Relaxed point defects in TiO2 (Pnma)

Each is one defect in a periodic cell, named by the atoms that it adds and removes. Nearby atoms may have rearranged, and its site needn't be the most stable one. Unless it was free, the lattice is the bulk crystal's, which may come from another functional.

One interstitial Ag atom (AgO48Ti24, charge +1), loosely relaxed in r2SCAN:
73
Lattice="0 0 9.7739 0 8.8784 4.8869 -9.4025 0 4.8869" pbc="T T T"
O -5.065 0.751 3.087
O -2.6 2.177 3.107
O -0.351 0.74 3.868
O -0.303 3.689 3.875
O -0.216 6.649 3.897
Ti -1.363 2.218 4.566
Ti -1.29 5.195 4.575
Ag -4.607 0.706 5.017
Ti -8.019 0.74 5.224
O -2.213 0.742 5.644
O -2.19 3.712 5.578
O -2.133 6.668 5.583
O -4.418 5.17 6.342
O -4.383 2.273 6.49
O -6.787 0.738 6.673
O -6.836 3.678 6.682
Ti -3.366 3.741 7.048
Ti -3.429 6.694 6.98
Ti -3.261 0.741 7.338
Ti -5.953 2.25 7.749
Ti -5.953 5.176 7.673
O -2.512 5.217 8.031
O -2.595 8.184 7.996
O -2.422 2.259 8.071
O -4.996 6.711 8.283
O -4.906 0.74 8.432
O -4.958 3.739 8.415
O -0.182 0.742 8.794
O -0.218 3.71 8.783
O -0.303 6.67 8.763
O -7.247 2.214 9.104
O -7.213 5.178 9.095
O -7.166 8.139 9.067
Ti -1.15 2.228 9.519
Ti -1.292 5.154 9.454
Ti -1.363 8.133 9.454
Ti -8.217 0.741 10.044
Ti -8.186 3.7 10.051
Ti -8.04 6.631 10.111
O -2.13 0.742 10.417
O -2.135 3.694 10.469
O -2.191 6.65 10.464
O -9.189 2.228 10.758
O -9.117 5.193 10.782
O -9.048 8.141 10.804
O -4.432 2.268 11.069
O -4.416 5.194 11.234
O -4.38 8.077 11.393
O -7.016 0.739 11.484
O -6.926 3.75 11.5
O -6.834 6.676 11.569
Ti -3.448 0.744 11.713
Ti -3.433 3.663 11.864
Ti -3.356 6.61 11.944
Ti -6.121 2.276 12.378
Ti -5.955 5.185 12.564
Ti -5.951 8.109 12.639
O -2.507 5.141 12.922
O -2.419 8.104 12.962
O -4.999 3.642 13.169
O -4.959 6.617 13.309
O -7.173 2.219 13.954
O -7.214 5.178 13.987
O -7.246 8.141 13.993
Ti -1.147 8.124 14.404
Ti -8.185 6.666 14.941
Ti -8.048 3.736 15.004
O -9.19 8.129 15.648
O -9.052 2.216 15.69
O -9.121 5.168 15.671
O -4.437 8.093 15.965
O -6.923 6.613 16.389
Ti -6.106 8.09 17.26

One interstitial Ag atom (AgO48Ti24, charge +3), loosely relaxed in r2SCAN:
73
Lattice="0 0 9.7739 0 8.8784 4.8869 -9.4025 0 4.8869" pbc="T T T"
O -2.669 2.083 3.226
O -5.132 0.734 3.36
O -0.263 3.703 3.848
O -0.286 0.745 3.87
O -0.233 6.654 3.899
Ti -1.216 2.28 4.53
Ti -1.324 5.214 4.549
Ag -3.783 0.741 4.713
Ti -8.056 0.74 5.244
O -2.203 3.703 5.518
O -2.176 6.664 5.571
O -2.133 0.742 5.75
O -4.441 5.17 6.343
O -4.38 2.157 6.438
O -6.819 0.747 6.693
O -6.868 3.686 6.735
Ti -3.383 3.702 6.978
Ti -3.446 6.648 6.995
Ti -3.332 0.747 7.53
Ti -5.991 2.244 7.722
Ti -5.941 5.154 7.747
O -2.508 5.194 7.994
O -2.588 8.201 8.009
O -2.445 2.302 8.06
O -4.986 6.7 8.331
O -4.933 3.692 8.38
O -4.942 0.73 8.5
O -0.248 6.636 8.735
O -0.208 0.739 8.807
O -0.226 3.706 8.796
O -7.215 2.217 9.142
O -7.212 8.121 9.133
O -7.187 5.181 9.17
Ti -1.316 5.132 9.445
Ti -1.215 8.069 9.369
Ti -1.162 2.24 9.522
Ti -8.156 0.738 10.09
Ti -8.135 3.724 10.101
Ti -8.094 6.631 10.165
O -2.215 0.743 10.357
O -2.2 6.67 10.392
O -2.166 3.678 10.486
O -9.164 2.228 10.773
O -9.158 5.175 10.782
O -9.111 8.144 10.831
O -4.501 2.236 11.165
O -4.437 5.179 11.216
O -4.36 8.252 11.246
O -6.948 0.74 11.553
Ti -3.51 0.722 11.645
O -6.948 3.762 11.585
O -6.881 6.675 11.61
Ti -3.476 3.713 11.88
Ti -3.368 6.664 11.852
Ti -6.154 2.303 12.473
Ti -5.958 5.219 12.619
Ti -6.015 8.143 12.59
O -2.507 5.173 12.855
O -2.463 8.058 12.943
O -4.994 3.672 13.214
O -4.923 6.694 13.207
O -7.207 2.236 14.021
O -7.213 8.135 14.016
O -7.175 5.179 14.06
Ti -1.161 8.113 14.401
Ti -8.14 6.636 14.999
Ti -8.083 3.728 15.065
O -9.162 8.125 15.649
O -9.1 2.213 15.72
O -9.148 5.18 15.683
O -4.508 8.11 16.043
O -6.947 6.595 16.478
Ti -6.154 8.055 17.36

One interstitial Ag atom (AgO48Ti24, charge +2, atomic moments summing to 0.9 μB), loosely relaxed in r2SCAN:
73
Lattice="0 0 9.7739 0 8.8784 4.8869 -9.4025 0 4.8869" pbc="T T T"
O -2.558 2.196 3.048
O -4.996 0.82 3.168
O -0.349 0.748 3.88
O -0.272 3.691 3.885
O -0.171 6.66 3.89
Ti -1.386 2.241 4.524
Ti -1.224 5.206 4.578
Ag -4.691 0.015 4.895
Ti -8.012 0.757 5.239
O -2.214 3.719 5.52
O -2.14 6.688 5.537
O -2.327 0.718 5.555
O -4.452 5.181 6.31
O -4.411 2.161 6.4
O -6.783 0.716 6.712
O -6.864 3.697 6.722
Ti -3.432 3.702 6.95
Ti -3.418 6.666 6.932
Ti -3.267 0.776 7.323
Ti -5.968 2.231 7.734
Ti -5.951 5.192 7.721
O -2.52 5.204 7.95
O -2.419 2.28 8.001
O -2.603 8.186 7.959
O -4.973 6.739 8.27
O -4.932 3.718 8.361
O -4.895 0.77 8.473
O -0.148 0.755 8.78
O -0.211 3.727 8.764
O -0.309 6.674 8.758
O -7.242 2.212 9.134
O -7.058 8.182 9.115
O -7.169 5.182 9.153
Ti -1.325 5.147 9.389
Ti -1.376 8.143 9.43
Ti -1.136 2.246 9.477
Ti -8.26 0.765 10.088
Ti -8.157 3.692 10.085
Ti -8.006 6.652 10.157
O -2.133 0.753 10.365
O -2.168 3.697 10.406
O -2.24 6.656 10.428
O -9.213 2.241 10.781
O -9.11 5.209 10.789
O -9.037 8.151 10.793
O -4.454 2.266 11.084
O -4.413 5.225 11.257
O -7.006 0.775 11.532
O -4.386 8.079 11.505
O -6.934 3.769 11.558
O -6.825 6.706 11.627
Ti -3.421 0.756 11.683
Ti -3.44 3.669 11.823
Ti -3.276 6.568 11.99
Ti -6.107 2.327 12.45
Ti -5.938 5.223 12.621
Ti -5.964 8.133 12.762
O -2.449 5.13 12.888
O -2.377 8.123 12.914
O -4.969 3.673 13.187
O -4.929 6.633 13.363
O -7.143 2.24 14.015
O -7.214 5.201 14.038
O -7.252 8.149 14.08
Ti -1.124 8.134 14.361
Ti -8.056 3.752 15.049
Ti -8.248 6.654 14.97
O -9.074 2.225 15.687
O -9.168 5.171 15.681
O -9.237 8.143 15.665
O -4.486 8.131 15.972
O -6.964 6.62 16.444
Ti -6.12 8.119 17.139
